Relaxed point defects in LiKTe (P4/nmm)

Each is one defect in a periodic cell, named by the atoms that it adds and removes. Nearby atoms may have rearranged, and its site needn't be the most stable one. Unless it was free, the lattice is the bulk crystal's, which may come from another functional.

Sb in place of one Te atom (K16Li16SbTe15, charge +1), loosely relaxed in r2SCAN+rVV10:
48
Lattice="0 9.6114 -7.6494 9.6114 0 -7.6494 -9.6114 0 -7.6494" pbc="T T T"
K -1.223 8.389 -20.492
K 1.155 6.019 -17.903
Te -1.3 3.69 -16.932
Te -5.921 8.309 -16.934
Te -1.178 8.434 -16.921
Te 3.587 8.342 -16.819
Li -3.603 3.643 -15.312
Li -5.969 6.008 -15.313
Li -1.278 6.099 -15.316
Li -3.513 8.333 -15.316
Li 1.168 8.441 -15.306
Li 6.007 8.421 -15.312
Li 0.765 3.951 -15.246
Li 3.495 6.019 -15.156
Sb 1.518 1.519 -14.222
Te 5.99 5.991 -13.84
Te -3.61 6.002 -13.717
Te 1.121 6.123 -13.706
K -6.017 3.595 -12.792
K 3.621 8.445 -12.769
K -1.213 3.655 -12.68
K -5.957 8.399 -12.681
K 3.677 3.678 -12.625
K -1.186 8.427 -12.642
K -3.592 1.154 -10.253
K 6.002 6.001 -10.335
K 1.24 1.24 -10.248
K 5.984 1.191 -10.202
K -3.563 6.048 -10.151
K 1.191 5.983 -10.201
Te -1.269 3.587 -9.17
Te 3.596 3.595 -9.138
Te -1.195 8.415 -9.147
Te -6.411 3.2 -8.553
Li 8.454 1.315 -7.784
Li 1.316 8.454 -7.785
Li -1.171 1.168 -7.657
Li 3.618 1.191 -7.657
Li 1.191 3.619 -7.656
Li -1.19 6.006 -7.663
Li -5.661 0.764 -7.599
Li -3.593 3.496 -7.506
Te -3.49 1.122 -6.056
Te 1.224 1.225 -6.149
Te 6.075 1.226 -6.137
Te 1.226 6.076 -6.137
K -1.167 3.621 -5.121
K 1.126 1.125 -2.642

Sb in place of one Te atom (K16Li16SbTe15, charge +3), relaxed in r2SCAN+rVV10:
48
Lattice="0 9.6114 -7.6494 9.6114 0 -7.6494 -9.6114 0 -7.6494" pbc="T T T"
K -1.244 8.37 -20.381
K 1.155 6.042 -17.875
Te -1.352 3.759 -16.973
Te -5.849 8.256 -16.972
Te -1.193 8.42 -16.877
Te 3.654 8.359 -16.806
Li -1.549 1.715 -15.314
Li -3.682 3.732 -15.325
Li 0.696 3.962 -15.316
Li -5.878 5.929 -15.325
Li -1.325 6.09 -15.325
Li -7.894 8.061 -15.314
Li -3.521 8.285 -15.323
Li 1.161 8.385 -15.327
Li 3.477 6.099 -15.16
Li 5.907 8.533 -15.159
Sb 1.211 1.209 -14.715
Te 6.007 6.008 -13.967
Te -3.601 6.008 -13.659
Te 1.128 6.033 -13.698
K 3.574 8.44 -12.783
K -6.031 3.581 -12.721
K 3.648 3.648 -12.728
K -1.176 8.434 -12.714
K -1.288 3.695 -12.61
K -5.915 8.325 -12.61
K 6.008 6.01 -10.454
K -3.571 1.155 -10.227
K 5.978 1.249 -10.223
K 1.252 5.979 -10.225
K 1.202 1.203 -10.096
K -3.614 5.997 -10.109
Te 3.598 3.597 -9.226
Te -1.251 3.657 -9.156
Te -6.574 3.032 -8.594
Te -0.619 8.991 -8.599
Li -5.648 0.692 -7.667
Li -1.226 1.162 -7.679
Li 3.628 1.24 -7.679
Li 1.242 3.629 -7.679
Li -3.513 3.48 -7.512
Li -1.078 5.915 -7.513
Te 1.2 1.201 -6.312
Te -3.578 1.13 -6.052
Te 5.985 1.277 -6.06
Te 1.276 5.985 -6.06
K -1.175 3.58 -5.14
K 1.19 1.222 -3.03

Sb in place of one Te atom (K16Li16SbTe15, charge +2, atomic moments summing to 0.5 μB), loosely relaxed in r2SCAN+rVV10:
48
Lattice="0 9.6114 -7.6494 9.6114 0 -7.6494 -9.6114 0 -7.6494" pbc="T T T"
K -1.296 8.317 -20.265
K 1.207 6.055 -17.853
Te -1.288 3.714 -16.945
Te -5.898 8.323 -16.948
Te -1.191 8.421 -16.804
Te 3.671 8.424 -16.805
Li 1.011 3.74 -15.448
Li -1.612 1.653 -15.314
Li -3.691 3.706 -15.303
Li -5.907 5.921 -15.304
Li -1.261 6.028 -15.312
Li 3.577 6.016 -15.284
Li -7.958 8.001 -15.315
Li -3.584 8.352 -15.312
Li 1.203 8.392 -15.296
Li 5.953 8.528 -15.159
Sb 0.857 0.858 -14.423
Te 6.039 6.04 -13.869
Te 1.164 5.956 -13.778
Te -3.599 6.014 -13.696
K 3.659 3.66 -12.811
K -1.189 8.424 -12.779
K 3.575 8.402 -12.776
K -1.272 3.663 -12.663
K -5.95 8.342 -12.662
K -6.019 3.595 -12.623
K 6.014 6.013 -10.351
K 5.958 1.268 -10.278
K 1.268 5.958 -10.278
K -3.556 1.207 -10.204
K 1.191 1.192 -10.097
K -3.682 5.929 -10.126
Te 3.598 3.598 -9.235
Te -1.188 3.671 -9.158
Te -6.09 3.519 -9.044
Te -0.791 8.821 -8.594
Li -5.873 1.01 -7.799
Li -1.221 1.204 -7.648
Li 3.603 1.25 -7.64
Li -3.594 3.578 -7.634
Li 1.248 3.605 -7.641
Li -1.085 5.953 -7.51
Te 1.191 1.193 -6.181
Te -3.656 1.166 -6.13
Te 5.933 1.281 -6.043
Te 1.281 5.935 -6.043
K -1.21 3.576 -5.126
K 1.293 1.291 -2.761
